Relaxed structures from a DFT study of an As dangling bond (backed by one Al, one Ga and one In) near the interface of Al2O3 on As-terminated In0.5Ga0.5As(001)

They can include metastable forms and reference structures, such as a clean host or a free molecule. Learned potentials proposed many of the starting structures, and made any amorphous part.

A reaction's end (Al58As56Ga24H5In24O81, charge +1), relaxed in r2SCAN:
248
Lattice="11.849 0 0 0 11.7451 0 -0.5169 -0.4714 31.2563" pbc="T T T"
As 3.623 3.744 0.12
As 2.014 1.785 0.328
As 7.908 2.017 0.266
As 8.145 7.721 0.258
As 10.67 4.834 0.377
As 0.744 6.457 0.457
As 9.631 9.67 0.621
As 3.578 9.537 0.654
In 5.865 8.704 1.571
In 5.722 2.927 1.726
In 11.751 2.87 1.729
Ga 2.99 11.653 1.729
Ga 8.499 11.713 1.708
Ga 2.67 5.46 1.821
In 11.769 8.587 1.848
Ga 9.049 5.951 1.859
As 4.214 7.077 3.031
As 10.121 1.292 3.084
As 7.431 4.424 3.085
As 7.314 10.145 3.239
As 1.459 10.232 3.176
As 4.314 1.319 3.26
As 1.44 4.121 3.425
As 10.212 7.292 3.501
Ga 8.751 2.829 4.543
Ga 2.858 8.627 4.536
In 5.763 5.729 4.67
In 11.665 11.593 4.69
Ga 2.9 2.717 4.779
Ga 8.725 8.737 4.779
In 5.806 11.586 4.804
In 11.752 5.692 4.861
As 7.44 1.381 6.122
As 1.536 7.244 6.147
As 4.152 10.075 6.13
As 1.461 1.273 6.17
As 4.237 4.233 6.187
As 10.058 4.213 6.161
As 7.332 7.222 6.156
As 10.101 10.173 6.216
Ga 8.754 -0.086 7.641
In 11.711 2.772 7.626
Ga 2.852 5.731 7.607
Ga 8.704 5.737 7.61
In -0.121 8.662 7.641
Ga 2.81 11.544 7.635
In 5.825 2.775 7.667
In 5.761 8.674 7.668
As 4.193 1.285 9.087
As 10.119 1.33 9.11
As 1.453 4.285 9.057
As 7.374 4.292 9.122
As 4.178 7.169 9.101
As 10.086 7.192 9.076
As 1.458 10.12 9.132
As 7.377 10.182 9.083
Ga 2.819 2.799 10.517
Ga 8.762 2.817 10.547
In -0.145 -0.141 10.588
In 5.797 -0.141 10.618
In 5.74 5.723 10.611
In 11.661 5.699 10.556
Ga 2.811 8.61 10.572
Ga 8.732 8.702 10.554
As 1.431 1.391 11.998
As 7.399 1.403 12.031
As 1.395 7.162 12.018
As 7.345 7.229 12.014
As 4.219 10.047 12.007
As 4.15 4.224 12.064
As 10.112 4.208 12.063
As 10.108 10.152 12.051
Ga 2.826 -0.158 13.312
Ga 8.689 5.714 13.416
Ga 8.791 -0.026 13.489
Ga 2.698 5.659 13.494
In -0.161 8.646 13.525
In -0.133 2.786 13.615
In 5.819 2.832 13.572
In 5.787 8.633 13.614
As 4.159 1.243 14.803
As 1.452 10.253 14.822
As 4.033 7.105 14.94
As 9.995 7.137 14.888
As 7.445 10.268 14.899
As 10.152 1.336 15.149
As 7.338 4.421 15.058
As 1.412 4.245 15.157
Ga 8.81 8.78 16.33
Ga 2.868 8.852 16.275
In 5.649 -0.21 16.37
Ga 2.794 2.511 16.423
Ga 8.717 2.931 16.464
In 11.544 5.779 16.503
In -0.072 -0.239 16.626
In 5.539 5.712 16.594
As 0.78 7.97 17.509
As 6.602 7.972 17.512
H 8.437 0.328 17.734
As 2.133 0.579 17.804
As 7.331 1.366 17.753
As 4.561 3.504 17.78
As 10.666 9.459 17.945
As 4.685 9.601 17.866
As 9.976 4.511 18.244
H 1.119 7.691 18.96
Al 2.984 3.971 19.432
O 9.585 -0.255 19.741
O 1.379 4.671 19.741
O 6.864 5.898 19.823
Al -0.187 3.74 19.857
Al 6.904 7.847 19.908
O -0.018 1.951 19.969
Al 8.619 5.715 19.976
Al 1.562 1.052 20.096
Al 7.451 1.748 20.176
O 6.921 9.617 20.192
O 4.495 0.375 20.299
O 8.754 7.49 20.409
Al 10.383 1.04 20.493
O 9.119 2.328 20.516
Al 8.306 10.673 20.526
O 3.793 5.178 20.558
Al 5.593 10.827 20.588
Al 4.497 1.993 20.724
O 2.721 2.521 20.674
O 6.099 2.818 20.69
O 7.096 0.175 20.933
Al 5.456 5.751 20.869
Al 2.094 5.86 21.03
O 5.429 7.518 21.072
O 1.139 -0.119 21.305
O 2.596 7.534 21.412
O 11.121 3.863 21.583
O 8.724 4.965 21.609
O 0.346 6.407 21.585
Al 9.826 8.258 21.664
O -0.334 8.91 21.87
O 9.103 9.883 21.896
Al 9.311 3.323 22.004
Al 4.119 8.319 21.99
O 4.696 10.039 21.984
O 10.485 0.724 22.274
Al 6.17 3.344 22.447
O 6.224 5.144 22.402
Al 1.042 7.848 22.413
Al 0.632 10.409 22.392
O 4.413 2.663 22.477
O 1.948 4.771 22.482
O 7.776 2.554 22.644
Al 0.147 5.006 22.612
Al 2.69 3.197 22.656
Al 7.91 5.915 22.923
O 9.293 7.166 22.993
O 1.885 9.384 23.073
Al 9.723 10.867 23.232
Al 11.392 1.846 23.317
O 1.223 2.423 23.267
Al 4.765 10.973 23.544
O 5.872 0.735 23.739
O 10.068 2.986 23.663
O 4.089 7.717 23.699
O 11.403 10.758 23.856
O 8.458 0.049 24.031
Al 7.436 1.497 24.026
O 3.508 0.505 24.067
O 1.218 7.24 24.104
O 7.096 7.102 24.2
O 6.106 3.144 24.305
O 11.393 5.168 24.297
O 6.101 9.992 24.338
Al 4.611 1.938 24.389
O 8.286 4.867 24.401
O 9.044 9.464 24.53
O 3.211 3.323 24.565
Al 8.811 7.74 24.616
Al 2.564 8.527 24.556
Al 5.404 7.2 24.746
O 3.724 9.962 24.831
Al 9.927 4.277 24.878
Al 7.677 10.455 24.935
O -0.05 1.446 25.013
Al 1.514 2.446 25.137
Al 6.665 4.604 25.124
O 5.129 5.495 25.225
Al 0.819 5.973 25.337
Al -0.146 -0.237 25.424
Al 2.989 -0.289 25.631
Al 3.617 4.641 25.739
O 7.839 1.659 25.849
O 2.511 5.939 25.929
O 9.563 7.011 25.971
Al 5.283 9.846 25.957
O 0.975 3.808 26.136
O 1.315 10.814 26.069
O 2.443 1.343 26.182
O 4.923 1.952 26.225
O 5.304 8.087 26.291
O 2.193 8.469 26.319
O 9.826 3.45 26.437
O 10.317 0.066 26.522
Al 9.474 1.665 26.61
O 7.068 10.262 26.572
Al 6.503 2.325 26.812
O 6.743 4.092 26.789
O 4.388 11.127 26.827
O 0.309 6.669 26.931
Al 10.608 7.551 27.236
O 11.149 9.264 27.325
Al 3.482 2.055 27.435
O 3.542 3.865 27.374
Al 2.158 7.008 27.438
Al 1.131 9.555 27.379
Al 1.046 3.682 27.891
Al 5.193 7.612 28.022
Al 10.572 10.839 28.031
O 3.807 6.529 28.233
Al 7.633 10.047 28.242
Al 9.635 3.723 28.284
O 9.278 1.958 28.371
O 1.778 2.144 28.44
Al 6.685 4.813 28.407
O 6.55 6.56 28.435
O 8.315 8.487 28.401
O 6.78 2.128 28.522
O 11.311 4.126 28.616
O 0.337 11.185 28.61
Al 4.707 11.238 28.579
O 1.695 5.232 28.701
O 1.772 8.432 28.681
O 4.692 9.163 28.745
O 8.982 11.144 28.727
O 4.36 1.337 28.841
O 8.41 4.908 28.78
O 10.307 6.765 28.821
Al 3.562 4.864 28.902
O 6.488 11.231 28.959
Al 8.393 6.862 29.066
O 2.914 11.018 29.069
Al 7.902 0.844 29.211
Al 1.591 0.525 29.252
O 5.289 4.171 29.331
Al -0.104 5.739 29.305
Al 3.068 9.287 29.566
Al 5.474 2.373 29.782
H 9.493 9.406 30.433
H 4.43 5.933 30.923
H 3.859 6.421 30.914

A reaction's end (Al58As56Ga24H5In24O81, charge +1), relaxed in r2SCAN:
248
Lattice="11.849 0 0 0 11.7451 0 -0.5169 -0.4714 31.2563" pbc="T T T"
As 4.113 4.613 0.143
As 0.961 0.709 0.228
As 7.956 2.067 0.22
As 0.484 6.443 0.206
As 8.164 7.782 0.224
As 10.527 4.705 0.288
H 5.021 5.776 0.503
As 9.681 9.713 0.632
As 3.489 9.271 0.65
In 11.743 2.7 1.545
Ga 2.209 5.319 1.487
In 5.888 8.829 1.469
Ga 2.66 11.409 1.614
Ga 8.567 0.008 1.736
In 5.742 2.899 1.693
Ga 9.001 5.889 1.805
In 11.752 8.509 1.841
H 3.468 6.585 2.566
As 4.12 1.264 2.998
As 10.092 1.365 3.136
As 7.395 4.398 3.101
As 7.302 10.204 3.208
As 1.345 4.07 3.324
As 1.4 10.078 3.297
As 4.48 7.429 3.39
As 10.13 7.251 3.455
Ga 2.881 2.695 4.65
Ga 8.707 2.832 4.593
In 11.614 11.59 4.676
In 5.688 11.673 4.656
In 5.81 5.67 4.777
In 11.7 5.679 4.8
Ga 2.829 8.709 4.768
Ga 8.687 8.74 4.753
As 1.444 1.29 6.114
As 7.346 1.369 6.092
As 4.17 4.187 6.154
As 10.039 4.227 6.175
As 1.479 7.183 6.174
As 7.347 7.237 6.195
As 4.168 10.193 6.196
As 10.059 10.164 6.205
Ga 8.69 -0.095 7.612
In 11.697 2.766 7.606
Ga 2.808 5.692 7.617
Ga 8.711 5.754 7.643
In 11.688 8.654 7.64
In 5.777 2.771 7.663
In 5.748 8.697 7.677
Ga 2.782 11.614 7.66
As 4.162 1.315 9.127
As 10.078 1.325 9.071
As 1.423 4.261 9.075
As 7.34 4.295 9.106
As 4.146 7.168 9.072
As 10.072 7.204 9.113
As 1.427 10.134 9.107
As 7.356 10.188 9.103
Ga 8.734 2.816 10.526
In 5.769 -0.135 10.63
In 11.665 -0.137 10.566
Ga 2.792 2.809 10.553
In 5.714 5.735 10.599
In 11.646 5.695 10.57
Ga 2.783 8.617 10.551
Ga 8.71 8.71 10.577
As 1.394 1.383 11.998
As 7.381 1.41 12.028
As 1.38 7.17 12.012
As 7.316 7.23 12.016
As 4.189 10.043 12
As 4.133 4.242 12.072
As 10.083 4.202 12.055
As 10.089 10.163 12.058
Ga 2.797 -0.16 13.309
Ga 8.666 5.711 13.412
Ga 8.769 -0.018 13.492
Ga 2.68 5.672 13.497
In -0.178 8.65 13.523
In -0.16 2.786 13.614
In 5.805 2.841 13.571
In 5.758 8.636 13.614
As 4.141 1.246 14.79
As 1.433 10.252 14.825
As 4.011 7.112 14.946
As 9.976 7.138 14.88
As 7.419 10.274 14.895
As 1.39 4.25 15.146
As 7.325 4.424 15.062
As 10.131 1.338 15.152
Ga 8.787 8.781 16.32
Ga 2.849 8.858 16.282
In 5.625 -0.202 16.371
Ga 2.78 2.52 16.412
Ga 8.704 2.931 16.469
In 11.527 5.783 16.495
In -0.088 -0.234 16.625
In 5.521 5.716 16.591
As 0.758 7.971 17.511
As 6.583 7.973 17.508
H 8.419 0.326 17.727
As 2.123 0.585 17.788
As 7.316 1.368 17.756
As 4.548 3.512 17.768
As 10.644 9.462 17.933
As 4.668 9.603 17.866
As 9.979 4.509 18.246
H 1.086 7.686 18.964
Al 2.987 3.975 19.438
O 9.593 -0.236 19.729
O 1.385 4.681 19.761
O 6.857 5.902 19.826
Al -0.183 3.759 19.877
Al 6.9 7.849 19.903
O -0.01 1.972 19.964
Al 8.614 5.712 19.96
Al 1.567 1.069 20.079
Al 7.461 1.753 20.18
O 6.923 9.621 20.181
O 4.503 0.371 20.3
O 8.758 7.488 20.378
Al 10.394 1.056 20.484
O 9.13 2.341 20.515
Al 8.315 10.676 20.5
O 3.8 5.175 20.564
Al 5.605 10.831 20.599
Al 4.495 1.988 20.73
O 2.729 2.52 20.658
O 6.098 2.812 20.692
O 7.111 0.176 20.934
Al 5.454 5.757 20.877
Al 2.103 5.849 21.055
O 5.429 7.524 21.085
O 1.14 -0.111 21.277
O 2.597 7.525 21.418
O 11.143 3.865 21.613
O 8.728 4.957 21.589
O 0.358 6.385 21.638
Al 9.836 8.25 21.63
O -0.316 8.899 21.826
O 9.119 9.876 21.859
Al 9.33 3.328 22.013
Al 4.111 8.328 22
O 4.707 10.044 21.994
O 10.494 0.742 22.265
Al 6.172 3.333 22.446
O 6.226 5.136 22.406
Al 1.044 7.853 22.412
Al 0.648 10.404 22.351
O 4.414 2.656 22.482
O 1.986 4.775 22.517
O 7.788 2.557 22.635
Al 2.707 3.197 22.704
Al 0.184 4.982 22.673
Al 7.914 5.898 22.902
O 9.272 7.164 22.956
O 1.92 9.397 23.033
Al 9.739 10.867 23.183
Al 11.411 1.853 23.317
O 1.237 2.429 23.283
Al 4.78 10.979 23.553
O 5.888 0.739 23.73
O 10.091 2.998 23.681
O 4.07 7.721 23.71
O 11.405 10.721 23.801
O 8.468 0.022 23.983
Al 7.47 1.479 23.996
O 3.525 0.508 24.104
O 1.156 7.336 24.142
O 7.081 7.062 24.218
O 6.106 3.149 24.301
O 6.118 9.995 24.338
Al 4.633 1.935 24.409
O 8.297 4.861 24.376
O 11.432 5.17 24.365
O 9.055 9.439 24.506
O 3.219 3.281 24.598
Al 8.812 7.72 24.584
Al 2.556 8.575 24.56
Al 5.379 7.19 24.757
O 3.757 9.961 24.846
Al 9.933 4.291 24.904
Al 7.705 10.441 24.908
O -0.016 1.383 24.984
Al 6.648 4.639 25.077
Al 1.539 2.368 25.187
O 5.077 5.489 25.239
Al -0.126 -0.3 25.374
Al 0.73 6.142 25.403
Al 3.018 -0.307 25.662
O 7.911 1.662 25.786
Al 3.558 4.618 25.772
O 9.631 6.989 25.899
O 1.355 10.717 25.926
O 2.413 5.894 25.953
Al 5.316 9.845 25.963
O 4.96 1.919 26.234
O 1.002 3.633 26.249
O 2.464 1.282 26.282
O 5.326 8.09 26.3
O 2.213 8.41 26.323
O 10.346 0.054 26.482
O 9.839 3.459 26.454
Al 9.537 1.673 26.584
O 7.118 10.249 26.555
Al 6.565 2.326 26.729
O 6.789 4.098 26.727
O 4.41 11.082 26.883
O 0.246 6.668 27.113
Al 10.334 7.711 27.315
O 11.157 9.286 27.282
Al 1.148 9.542 27.349
O 3.575 3.831 27.403
Al 3.543 2.013 27.501
Al 2.208 6.979 27.484
Al 1.123 3.597 27.978
Al 5.223 7.62 28.028
Al 10.682 10.878 27.998
O 3.876 6.51 28.23
O 8.547 8.426 28.18
Al 7.756 9.998 28.185
Al 9.696 3.693 28.325
Al 6.754 4.848 28.316
O 9.409 1.905 28.37
O 6.929 2.009 28.395
O 6.62 6.602 28.409
O 0.528 11.13 28.384
O 1.905 2.111 28.636
O 11.368 4.127 28.605
Al 4.789 11.196 28.637
O 8.449 4.897 28.741
O 1.763 5.235 28.651
O 1.816 8.438 28.671
O 9.088 11.088 28.715
O 10.254 6.76 28.827
O 4.736 9.141 28.795
O 4.495 1.322 28.879
Al 3.637 4.856 28.923
Al -0.038 5.848 28.916
O 6.598 11.13 28.978
Al 8.422 6.841 29.078
Al 8.023 0.784 29.18
O 5.445 4.097 29.218
O 3.035 11.026 29.24
Al 1.615 0.446 29.367
Al 3.097 9.261 29.606
Al 5.708 2.344 29.667
H 9.565 9.464 30.454

A reaction's end (Al58As56Ga24H5In24O81, charge +1), relaxed in r2SCAN:
248
Lattice="11.849 0 0 0 11.7451 0 -0.5169 -0.4714 31.2563" pbc="T T T"
H 5.202 11.183 0.059
As 0.947 0.74 0.23
As 7.937 2.063 0.229
As 4.119 4.675 0.188
As 8.13 7.699 0.271
As 10.643 4.827 0.39
H 5.204 5.725 0.384
As 0.656 6.499 0.451
As 9.58 9.687 0.629
As 4.211 10.151 0.584
In 11.79 2.761 1.566
Ga 8.524 0.002 1.74
In 5.748 2.969 1.677
In 5.944 8.558 1.757
Ga 2.628 11.687 1.76
Ga 2.575 5.657 1.858
Ga 9.035 5.931 1.882
In 11.666 8.596 1.868
As 4.158 1.398 3.108
As 10.086 1.382 3.103
As 7.407 4.429 3.115
As 4.114 7.18 3.133
As 1.436 10.109 3.243
As 1.403 4.111 3.315
As 7.315 10.191 3.279
As 10.156 7.291 3.534
Ga 8.707 2.837 4.593
In 11.63 11.623 4.639
Ga 2.863 2.786 4.736
In 5.733 5.752 4.671
Ga 2.821 8.663 4.694
In 5.682 11.67 4.692
In 11.733 5.655 4.807
Ga 8.706 8.774 4.822
As 1.439 1.301 6.125
As 7.348 1.381 6.1
As 10.034 4.232 6.171
As 4.197 4.264 6.18
As 1.476 7.201 6.176
As 7.297 7.249 6.163
As 4.139 10.156 6.159
As 10.103 10.206 6.221
Ga 8.704 -0.072 7.618
In 11.689 2.776 7.613
Ga 2.814 5.732 7.633
Ga 8.677 5.756 7.612
Ga 2.769 11.598 7.642
In 5.781 2.796 7.662
In 5.735 8.709 7.674
In 11.697 8.668 7.652
As 4.158 1.316 9.099
As 10.078 1.342 9.089
As 1.422 4.278 9.069
As 7.342 4.306 9.114
As 4.148 7.192 9.095
As 10.052 7.208 9.085
As 1.431 10.14 9.124
As 7.357 10.198 9.089
Ga 2.788 2.812 10.538
Ga 8.733 2.829 10.538
In 5.768 -0.122 10.615
In 11.664 -0.129 10.574
In 5.713 5.743 10.606
In 11.632 5.707 10.555
Ga 2.784 8.63 10.57
Ga 8.705 8.715 10.566
As 1.397 1.392 11.998
As 7.377 1.415 12.028
As 1.371 7.174 12.011
As 7.319 7.237 12.017
As 4.196 10.06 12.004
As 4.129 4.241 12.066
As 10.085 4.215 12.059
As 10.085 10.164 12.054
Ga 2.799 -0.151 13.312
Ga 8.666 5.718 13.417
Ga 8.766 -0.018 13.491
Ga 2.676 5.673 13.492
In -0.183 8.654 13.524
In -0.159 2.792 13.615
In 5.8 2.843 13.571
In 5.762 8.643 13.615
As 4.141 1.248 14.797
As 1.434 10.254 14.823
As 4.013 7.113 14.939
As 9.975 7.142 14.886
As 7.422 10.275 14.901
As 10.132 1.339 15.15
As 1.393 4.252 15.149
As 7.322 4.424 15.062
Ga 8.79 8.784 16.329
Ga 2.853 8.857 16.279
In 5.625 -0.204 16.375
Ga 2.782 2.522 16.417
Ga 8.701 2.929 16.468
In 11.529 5.783 16.497
In -0.087 -0.236 16.626
In 5.52 5.718 16.59
As 0.763 7.972 17.508
As 6.587 7.971 17.515
H 8.421 0.322 17.729
As 2.125 0.583 17.793
As 7.316 1.363 17.758
As 4.554 3.509 17.769
As 10.65 9.461 17.942
As 4.671 9.6 17.871
As 9.979 4.5 18.24
H 1.097 7.688 18.96
Al 2.99 3.955 19.441
O 9.585 -0.258 19.737
O 1.387 4.661 19.754
O 6.862 5.888 19.825
Al -0.181 3.733 19.858
Al 6.904 7.835 19.912
O -0.013 1.944 19.967
Al 8.619 5.7 19.964
Al 1.566 1.045 20.089
Al 7.453 1.736 20.184
O 6.922 9.604 20.197
O 4.497 0.352 20.312
O 8.762 7.473 20.399
Al 10.388 1.034 20.49
O 9.124 2.321 20.513
Al 8.312 10.659 20.519
O 3.801 5.16 20.567
Al 5.601 10.813 20.61
Al 4.491 1.967 20.747
O 2.727 2.502 20.672
O 6.09 2.795 20.699
O 7.105 0.161 20.943
Al 5.459 5.74 20.878
Al 2.108 5.839 21.047
O 5.437 7.506 21.091
O 1.149 -0.132 21.294
O 2.611 7.513 21.426
O 11.131 3.853 21.585
O 8.729 4.946 21.593
O 0.365 6.387 21.613
Al 9.842 8.234 21.652
O -0.313 8.886 21.863
O 9.12 9.858 21.877
Al 9.324 3.311 22.004
Al 4.125 8.307 22.015
O 4.709 10.027 22.008
O 10.49 0.72 22.27
O 6.229 5.122 22.407
Al 1.063 7.836 22.425
Al 0.655 10.39 22.379
O 4.41 2.642 22.495
Al 6.171 3.321 22.453
O 1.965 4.749 22.5
O 7.784 2.538 22.635
Al 0.165 4.978 22.625
Al 2.696 3.177 22.699
Al 7.92 5.892 22.907
O 9.289 7.148 22.982
O 1.914 9.377 23.071
Al 9.738 10.841 23.209
Al 11.401 1.824 23.331
O 1.232 2.395 23.298
Al 4.78 10.96 23.57
O 5.881 0.725 23.748
O 10.086 2.976 23.664
O 4.09 7.705 23.723
O 11.412 10.735 23.825
O 8.464 0.004 23.998
Al 7.465 1.46 23.999
O 3.521 0.497 24.109
O 1.226 7.263 24.129
O 7.092 7.052 24.216
O 6.109 3.134 24.308
O 11.428 5.148 24.315
Al 4.624 1.928 24.413
O 8.307 4.843 24.372
O 6.123 9.982 24.355
O 9.058 9.424 24.528
O 3.213 3.288 24.6
Al 8.811 7.703 24.613
Al 2.57 8.538 24.591
Al 5.397 7.173 24.767
Al 9.944 4.272 24.882
O 3.753 9.948 24.86
Al 7.706 10.427 24.942
O -0.051 1.408 25.029
Al 6.677 4.613 25.09
Al 1.521 2.395 25.186
O 5.12 5.468 25.257
Al 0.828 5.999 25.343
Al -0.131 -0.289 25.401
Al 3.009 -0.308 25.664
O 7.896 1.644 25.795
Al 3.61 4.6 25.786
O 2.505 5.902 25.953
O 9.564 6.952 25.957
Al 5.312 9.833 25.976
O 1.346 10.733 25.965
O 4.929 1.958 26.25
O 0.989 3.726 26.202
O 2.442 1.3 26.267
O 5.33 8.072 26.304
O 9.858 3.435 26.433
O 2.231 8.431 26.373
O 10.306 0.006 26.475
Al 9.529 1.642 26.576
O 7.1 10.244 26.583
Al 6.551 2.311 26.738
O 6.819 4.073 26.738
O 0.306 6.655 26.934
O 4.422 11.113 26.86
Al 10.6 7.518 27.222
O 11.15 9.213 27.28
O 3.51 3.841 27.436
Al 1.134 9.549 27.376
Al 3.498 2.024 27.511
Al 2.159 6.953 27.487
Al 1.106 3.654 27.95
Al 5.223 7.59 28.027
Al 10.598 10.789 27.979
Al 9.691 3.686 28.275
Al 6.759 4.809 28.335
O 3.844 6.515 28.272
Al 7.665 10.011 28.25
O 9.375 1.911 28.354
O 6.887 2.011 28.411
O 6.596 6.546 28.411
O 8.357 8.456 28.397
O 0.425 11.111 28.399
O 1.832 2.124 28.592
Al 4.747 11.232 28.615
O 11.351 4.096 28.654
O 1.695 5.275 28.692
O 1.771 8.415 28.732
O 9.031 11.096 28.718
O 8.465 4.883 28.754
O 10.32 6.747 28.819
O 4.707 9.131 28.757
O 4.432 1.328 28.897
Al 3.627 4.864 28.962
O 6.529 11.173 29.001
Al 8.426 6.834 29.063
O 2.936 11.019 29.093
Al 7.997 0.801 29.184
O 5.419 4.079 29.212
Al 1.53 0.459 29.318
Al -0.086 5.732 29.29
Al 3.083 9.281 29.533
Al 5.663 2.336 29.687
H 9.474 9.402 30.451

A reaction's end (Al58As56Ga24H5In24O81, charge +1), relaxed in HSE06:
248
Lattice="11.849 0 0 0 11.7451 0 -0.5169 -0.4714 31.2563" pbc="T T T"
H 5.218 11.194 0.052
As 0.942 0.737 0.228
As 7.944 2.066 0.227
As 4.138 4.686 0.185
As 8.133 7.704 0.284
As 10.649 4.824 0.382
H 5.216 5.743 0.38
As 0.648 6.494 0.444
As 9.578 9.679 0.638
As 4.226 10.162 0.57
In 11.795 2.763 1.56
Ga 8.527 0.001 1.741
In 5.747 2.969 1.669
Ga 2.579 5.659 1.846
In 5.944 8.568 1.75
Ga 2.634 11.689 1.751
Ga 9.038 5.923 1.88
In 11.668 8.592 1.861
As 4.165 1.399 3.103
As 10.093 1.385 3.097
As 7.405 4.422 3.108
As 4.122 7.185 3.124
As 1.436 10.108 3.232
As 1.4 4.116 3.306
As 7.311 10.193 3.275
As 10.162 7.29 3.527
Ga 8.711 2.836 4.591
In 11.634 11.623 4.631
Ga 2.864 2.789 4.731
In 5.737 5.755 4.66
Ga 2.823 8.665 4.688
In 5.684 11.673 4.689
In 11.736 5.659 4.801
Ga 8.708 8.775 4.816
As 1.436 1.303 6.119
As 7.346 1.383 6.098
As 10.042 4.236 6.167
As 4.203 4.27 6.172
As 1.474 7.204 6.172
As 7.296 7.248 6.157
As 4.144 10.159 6.155
As 10.11 10.209 6.213
Ga 8.707 -0.07 7.616
In 11.691 2.779 7.61
Ga 2.816 5.736 7.631
Ga 8.681 5.759 7.611
In 11.7 8.673 7.646
Ga 2.771 11.603 7.64
In 5.783 2.802 7.656
In 5.738 8.711 7.667
As 4.164 1.324 9.096
As 10.085 1.346 9.087
As 1.42 4.281 9.066
As 7.339 4.309 9.112
As 4.154 7.199 9.093
As 10.059 7.214 9.083
As 1.427 10.145 9.122
As 7.355 10.199 9.085
Ga 2.791 2.819 10.539
Ga 8.734 2.833 10.538
In 5.771 -0.117 10.608
In 11.666 -0.124 10.574
In 5.715 5.748 10.602
In 11.636 5.714 10.552
Ga 2.786 8.637 10.57
Ga 8.708 8.719 10.566
As 1.394 1.398 11.999
As 7.373 1.417 12.028
As 1.369 7.18 12.012
As 7.315 7.242 12.017
As 4.204 10.068 12.002
As 4.136 4.249 12.068
As 10.091 4.223 12.057
As 10.09 10.169 12.056
Ga 2.805 -0.142 13.312
Ga 8.665 5.723 13.416
Ga 8.767 -0.013 13.494
Ga 2.679 5.682 13.496
In -0.179 8.66 13.525
In -0.159 2.801 13.613
In 5.801 2.847 13.571
In 5.763 8.651 13.613
As 4.144 1.26 14.804
As 1.439 10.259 14.822
As 4.02 7.127 14.944
As 9.979 7.148 14.886
As 7.413 10.28 14.904
As 10.137 1.349 15.149
As 1.386 4.262 15.15
As 7.318 4.429 15.063
Ga 8.79 8.791 16.323
Ga 2.854 8.867 16.288
In 5.625 -0.192 16.377
Ga 2.778 2.538 16.42
Ga 8.706 2.94 16.473
In 11.528 5.794 16.499
In -0.075 -0.222 16.612
In 5.517 5.724 16.588
As 0.749 7.989 17.498
As 6.58 7.977 17.516
H 8.429 0.329 17.727
As 2.136 0.581 17.789
As 7.322 1.366 17.757
As 4.565 3.511 17.769
As 10.654 9.483 17.92
As 4.686 9.607 17.87
As 9.989 4.502 18.245
H 1.079 7.704 18.949
Al 2.998 3.946 19.451
O 9.575 -0.254 19.744
O 1.396 4.65 19.765
O 6.867 5.892 19.834
Al -0.173 3.724 19.867
Al 6.902 7.832 19.915
O -0.015 1.935 19.97
Al 8.623 5.703 19.972
Al 1.561 1.029 20.09
Al 7.453 1.728 20.185
O 6.922 9.599 20.207
O 4.489 0.339 20.322
O 8.765 7.474 20.402
Al 10.384 1.031 20.497
O 9.122 2.319 20.517
Al 8.307 10.659 20.524
O 3.808 5.153 20.575
Al 5.596 10.803 20.61
O 2.735 2.492 20.683
O 6.087 2.78 20.706
Al 4.494 1.95 20.759
O 7.096 0.154 20.937
Al 5.463 5.736 20.883
Al 2.116 5.827 21.058
O 5.435 7.499 21.097
O 1.129 -0.147 21.289
O 2.613 7.504 21.43
O 11.138 3.843 21.592
O 8.735 4.941 21.597
O 0.377 6.369 21.623
Al 9.828 8.235 21.663
O -0.322 8.867 21.868
O 9.121 9.863 21.879
Al 9.326 3.305 22.008
Al 4.123 8.302 22.019
O 4.708 10.02 22.015
O 10.488 0.719 22.276
O 6.236 5.11 22.408
Al 1.063 7.825 22.424
Al 0.638 10.377 22.376
O 4.414 2.63 22.503
Al 6.174 3.309 22.456
O 1.976 4.738 22.507
O 7.786 2.531 22.641
Al 0.179 4.96 22.635
Al 2.701 3.164 22.694
Al 7.921 5.876 22.912
O 9.262 7.15 22.985
O 1.903 9.37 23.066
Al 9.728 10.839 23.218
Al 11.408 1.822 23.324
O 1.235 2.397 23.294
Al 4.776 10.955 23.576
O 10.092 2.972 23.664
O 4.084 7.704 23.727
O 5.881 0.72 23.76
O 11.4 10.725 23.827
O 8.456 0.001 24.01
Al 7.461 1.46 24.007
O 3.526 0.49 24.115
O 1.224 7.262 24.129
O 7.079 7.017 24.239
O 6.115 3.129 24.313
O 11.434 5.141 24.322
Al 4.624 1.922 24.419
O 8.314 4.834 24.375
O 6.11 9.976 24.362
O 9.033 9.417 24.522
O 3.213 3.277 24.6
Al 8.793 7.697 24.618
Al 2.561 8.538 24.588
Al 5.381 7.161 24.773
Al 9.949 4.259 24.881
O 3.744 9.943 24.863
Al 7.691 10.425 24.942
O -0.035 1.397 25.012
Al 6.671 4.624 25.08
Al 1.53 2.385 25.182
O 5.1 5.457 25.253
Al 0.822 6.014 25.346
Al -0.128 -0.29 25.398
Al 3.01 -0.312 25.667
O 7.894 1.645 25.8
Al 3.592 4.59 25.787
O 2.493 5.896 25.958
O 9.564 6.97 25.959
Al 5.304 9.823 25.981
O 1.344 10.73 25.966
O 0.999 3.706 26.206
O 2.446 1.293 26.269
O 4.927 1.964 26.252
O 5.321 8.062 26.307
O 9.859 3.429 26.435
O 2.215 8.425 26.366
O 10.32 0.023 26.48
Al 9.519 1.645 26.587
O 7.092 10.231 26.583
Al 6.547 2.326 26.729
O 6.815 4.087 26.731
O 0.3 6.656 26.944
O 4.422 11.108 26.858
Al 10.594 7.524 27.227
O 11.146 9.219 27.286
O 3.502 3.838 27.439
Al 1.129 9.546 27.374
Al 3.495 2.022 27.51
Al 2.156 6.954 27.487
Al 1.113 3.65 27.949
Al 5.219 7.585 28.029
Al 10.603 10.798 27.978
Al 7.662 10.012 28.247
Al 9.69 3.689 28.279
Al 6.758 4.812 28.332
O 3.838 6.514 28.275
O 9.369 1.916 28.359
O 6.887 2.018 28.402
O 6.591 6.546 28.421
O 8.349 8.459 28.412
O 0.429 11.104 28.403
O 1.836 2.118 28.593
O 11.353 4.094 28.646
Al 4.75 11.238 28.609
O 1.694 5.27 28.695
O 1.779 8.421 28.725
O 9.029 11.101 28.705
O 8.462 4.886 28.751
O 10.314 6.747 28.817
O 4.712 9.128 28.752
O 4.435 1.329 28.893
Al 3.623 4.862 28.958
O 6.531 11.178 28.994
Al 8.421 6.837 29.068
O 2.945 11.023 29.093
Al 7.99 0.802 29.176
O 5.419 4.08 29.206
Al 1.534 0.456 29.318
Al -0.089 5.73 29.276
Al 3.091 9.286 29.522
Al 5.665 2.338 29.676
H 9.454 9.404 30.457
